Relaxed surfaces of NaTaNb2N4 (Pmma)

Miller indices refer to the conventional cell with roughly a = 10.8 Å, b = 3.1 Å, c = 5.3 Å. A slab's termination, or an adsorbate's site, needn't be the most stable one. Unless it was free, the lattice is the bulk crystal's, which may come from another functional.

A (001) slab (32 N, 8 Na, 16 Nb and 8 Ta atoms), relaxed in r2SCAN:
64
Lattice="6.1112 0 0 0 10.5267 0 0 0 25.4631" pbc="T T F"
Na 0 5.468 7.042
Na 3.056 10.322 7.042
N 1.51 6.549 8.493
N 4.601 6.549 8.493
N 1.546 9.241 8.493
N 4.566 9.241 8.493
Nb 1.528 2.632 8.552
Nb 4.583 2.632 8.552
N 0 1.279 9.223
N 3.056 1.253 9.206
N 0 4.011 9.206
N 3.056 3.984 9.223
Nb 0 7.913 9.178
Nb 3.056 7.877 9.178
Ta 1.531 5.308 9.997
Ta 4.58 5.308 9.997
Ta 1.524 10.482 9.997
Ta 4.587 10.482 9.997
N 0 6.546 10.88
N 3.056 6.535 10.882
N 3.056 9.245 10.88
N 0 9.255 10.882
Nb 0 2.64 11.036
Nb 3.056 2.624 11.036
N 1.528 1.362 11.782
N 4.584 1.362 11.782
N 1.528 3.901 11.782
N 4.583 3.901 11.782
Nb 1.528 7.895 11.858
Nb 4.583 7.895 11.858
Na 0 0.002 12.734
Na 0 5.266 12.73
Na 3.056 5.261 12.734
Na 3.056 10.524 12.73
Nb 1.528 2.632 13.605
Nb 4.583 2.632 13.605
N 1.528 6.626 13.681
N 4.584 6.626 13.681
N 1.528 9.165 13.681
N 4.583 9.165 13.681
Nb 0 7.903 14.427
Nb 3.056 7.887 14.427
N 0 1.282 14.583
N 3.056 1.272 14.581
N 0 3.991 14.581
N 3.056 3.981 14.583
Ta 1.531 0.045 15.466
Ta 4.58 0.045 15.466
Ta 1.524 5.219 15.466
Ta 4.587 5.219 15.466
N 0 6.543 16.24
N 3.056 9.248 16.24
Nb 0 2.65 16.285
Nb 3.056 2.614 16.285
N 3.056 6.516 16.257
N 0 9.274 16.257
Nb 1.528 7.895 16.912
Nb 4.583 7.895 16.912
N 1.51 1.286 16.97
N 4.601 1.286 16.97
N 1.546 3.977 16.97
N 4.566 3.977 16.97
Na 0 0.205 18.421
Na 3.056 5.059 18.421

A (001) slab (16 N, 4 Na, 8 Nb and 4 Ta atoms), relaxed in r2SCAN with the first 11 atoms held:
32
Lattice="3.0556 0 0 0 10.5267 0 0 0 24.6476" pbc="T T F"
Nb 0 2.632 10.937
N 0 6.525 10.931
N 0 9.266 10.931
N 1.528 1.331 11.724
N 1.528 3.932 11.724
Nb 1.528 7.895 11.916
Na 0 0 12.732
Na 0 5.263 12.732
Nb 1.528 2.632 13.547
N 1.528 6.595 13.739
N 1.528 9.195 13.739
Na 0 5.413 7.094
Na 0 10.377 7.094
Nb 1.528 2.632 8.477
N 1.528 6.553 8.5
N 1.528 9.238 8.5
N 0 1.25 9.184
N 0 4.014 9.184
Nb 0 7.895 9.215
Ta 1.528 5.274 10.055
Ta 1.528 10.516 10.055
Nb 0 7.895 14.474
N 0 1.291 14.572
N 0 3.972 14.572
Ta 1.528 0.056 15.503
Ta 1.528 5.208 15.503
Nb 0 2.632 16.295
N 0 6.53 16.269
N 0 9.26 16.269
N 1.528 1.318 16.928
N 1.528 3.945 16.928
Nb 1.528 7.895 16.917

A (101) slab (24 N, 6 Na, 12 Nb and 6 Ta atoms), relaxed in r2SCAN with the first 16 atoms held:
48
Lattice="3.0556 0 0 0 11.7774 0 0 0 28.4692" pbc="T T F"
Nb 1.528 7.455 12.171
N 0 9.122 12.437
Na 0 4.737 12.622
Ta 1.528 10.626 12.622
N 0 0.352 12.807
Nb 1.528 2.019 13.073
N 0 6.672 13.666
N 1.528 3.999 14.12
Nb 0 8.653 14.559
N 1.528 10.168 14.679
Na 0 0.033 14.982
Ta 1.528 5.921 14.982
N 1.528 1.674 15.286
Nb 0 3.189 15.406
N 1.528 7.844 15.845
N 0 5.171 16.298
Na 0 2.178 7.376
Nb 1.528 5.212 7.618
N 0 6.775 7.617
N 0 9.704 8.012
Ta 1.528 8.233 8.063
Nb 1.528 11.319 8.51
N 0 4.272 8.851
N 1.528 1.594 9.242
Nb 0 6.267 9.855
N 1.528 7.823 9.962
Ta 1.528 3.434 10.163
Na 0 9.448 10.292
N 1.528 11.069 10.546
Nb 0 0.833 10.657
N 1.528 5.473 11.074
N 0 2.791 11.538
Nb 1.528 9.842 16.903
N 0 11.487 17.199
Na 0 7.143 17.35
Ta 1.528 1.216 17.467
N 0 2.718 17.582
Nb 1.528 4.36 17.776
N 0 9.095 18.371
N 1.528 6.313 18.751
N 1.528 0.741 19.36
Nb 0 10.969 19.352
Ta 1.528 8.265 19.851
Nb 0 5.512 19.996
N 1.528 4.183 20.055
Na 0 2.343 20.258
N 1.528 10.115 20.467
N 0 7.408 20.814

A (201) slab (48 N, 12 Na, 24 Nb and 12 Ta atoms), relaxed in r2SCAN:
96
Lattice="6.1112 0 0 0 14.9128 0 0 0 26.0845" pbc="T T F"
Na 0 7.182 6.962
Na 0 14.828 7.112
N 1.505 5.594 7.682
N 4.606 5.594 7.682
N 0 2.219 7.977
N 3.056 2.281 8.002
Nb 3.056 4.391 8.121
Nb 0 4.311 8.169
N 3.056 10.766 8.933
Nb 1.511 12.436 8.936
Nb 4.6 12.436 8.936
N 0 10.767 8.967
N 1.521 14.63 9.018
N 4.59 14.63 9.018
Ta 1.548 1.764 9.22
Ta 4.564 1.764 9.22
N 0 7.856 9.441
N 3.056 7.851 9.486
Ta 1.542 9.372 9.461
Ta 4.569 9.372 9.461
N 1.524 3.975 9.582
N 4.587 3.975 9.582
Nb 1.53 6.176 9.835
Nb 4.581 6.176 9.835
Nb 0 14.336 10.579
Nb 3.056 14.336 10.563
N 0 1.539 10.824
N 3.056 1.542 10.823
N 1.524 12.826 10.948
N 4.587 12.826 10.948
Na 0 3.704 11.195
Na 3.056 3.71 11.187
Na 0 11.21 11.217
Na 3.056 11.217 11.204
N 1.527 9.567 11.391
N 4.584 9.567 11.391
N 0 5.915 11.522
N 3.056 5.917 11.523
Nb 0 8.051 11.728
Nb 3.056 8.051 11.738
Nb 1.527 1.288 12.463
Nb 4.584 1.288 12.463
N 0 14.562 12.733
N 3.056 14.561 12.723
N 1.531 3.509 12.868
N 4.58 3.509 12.868
Ta 1.528 5.612 13.042
Ta 4.583 5.612 13.042
Ta 1.528 13.068 13.042
Ta 4.583 13.068 13.042
N 1.524 7.715 13.216
N 4.587 7.715 13.216
N 0 11.575 13.362
N 3.056 11.574 13.351
Nb 1.528 9.935 13.622
Nb 4.583 9.935 13.622
Nb 0 3.173 14.346
Nb 3.056 3.172 14.356
N 0 5.307 14.561
N 3.056 5.308 14.562
N 1.528 1.656 14.694
N 4.583 1.656 14.694
Na 0 0.007 14.88
Na 3.056 0.014 14.867
Na 0 7.513 14.897
Na 3.056 7.519 14.889
N 1.531 13.31 15.137
N 4.58 13.31 15.137
N 0 9.681 15.262
N 3.056 9.685 15.26
Nb 0 11.8 15.521
Nb 3.056 11.8 15.506
Nb 1.526 5.048 16.25
Nb 4.586 5.048 16.25
N 1.531 7.248 16.503
N 4.58 7.248 16.503
Ta 1.513 1.851 16.624
Ta 4.598 1.851 16.624
N 0 3.372 16.599
N 3.056 3.367 16.643
Ta 1.508 9.459 16.864
Ta 4.603 9.459 16.864
N 3.056 0.457 17.118
N 1.534 11.506 17.067
N 4.577 11.506 17.067
Nb 1.544 13.7 17.149
Nb 4.567 13.7 17.149
N 0 0.457 17.151
Nb 3.056 6.913 17.915
Nb 0 6.832 17.963
N 0 8.942 18.083
N 3.056 9.004 18.108
N 1.55 5.629 18.402
N 4.561 5.629 18.402
Na 3.056 11.308 18.973
Na 3.056 4.041 19.123

A (011) slab (32 N, 8 Na, 16 Nb and 8 Ta atoms), relaxed in r2SCAN:
64
Lattice="6.1018 0 0 0 10.5267 0 0 0 26.3272" pbc="T T F"
Nb 1.557 2.632 7.657
Nb 4.602 2.632 7.783
N 0.115 1.297 8.316
N 0.115 3.966 8.316
N 3.03 1.306 8.393
N 3.03 3.958 8.393
Na 4.611 5.682 8.553
Na 4.611 10.108 8.553
Ta 1.623 0.088 9.381
Ta 1.623 5.176 9.381
N 2.922 6.559 9.946
N 2.922 9.231 9.946
Nb 6.096 2.632 10.142
N 0.046 6.479 10.088
N 0.046 9.311 10.088
Nb 3.138 2.632 10.2
Nb 4.508 7.895 10.843
Nb 1.488 7.895 10.854
N 1.489 1.282 10.982
N 1.489 3.981 10.982
N 4.679 1.334 11.062
N 4.679 3.93 11.062
Ta 6.009 5.314 11.814
Ta 6.009 10.476 11.814
Na 3.039 0.011 11.885
Na 3.039 5.252 11.885
N 1.404 6.612 12.605
N 1.404 9.179 12.605
N 4.579 6.552 12.689
N 4.579 9.238 12.689
Nb 4.6 2.632 12.81
Nb 1.589 2.632 12.853
Nb 2.964 7.895 13.474
Nb 6.055 7.895 13.517
N 6.076 1.289 13.639
N 6.076 3.975 13.639
N 3.149 1.348 13.722
N 3.149 3.915 13.722
Na 1.514 5.275 14.442
Na 1.514 10.515 14.442
Ta 4.645 0.051 14.513
Ta 4.645 5.213 14.513
N 3.064 6.546 15.345
N 5.975 6.597 15.266
N 3.064 9.245 15.345
N 5.975 9.193 15.266
Nb 0.044 2.632 15.484
Nb 3.065 2.632 15.473
Nb 1.414 7.895 16.127
N 4.506 1.216 16.239
N 4.506 4.047 16.239
Nb 4.559 7.895 16.185
N 1.631 1.296 16.381
N 1.631 3.968 16.381
Ta 2.93 5.351 16.946
Ta 2.93 10.439 16.946
Na 6.043 0.419 17.774
Na 6.043 4.845 17.774
N 1.523 6.569 17.934
N 1.523 9.221 17.934
N 4.437 6.561 18.011
N 4.437 9.23 18.011
Nb 6.052 7.895 18.545
Nb 2.995 7.895 18.671
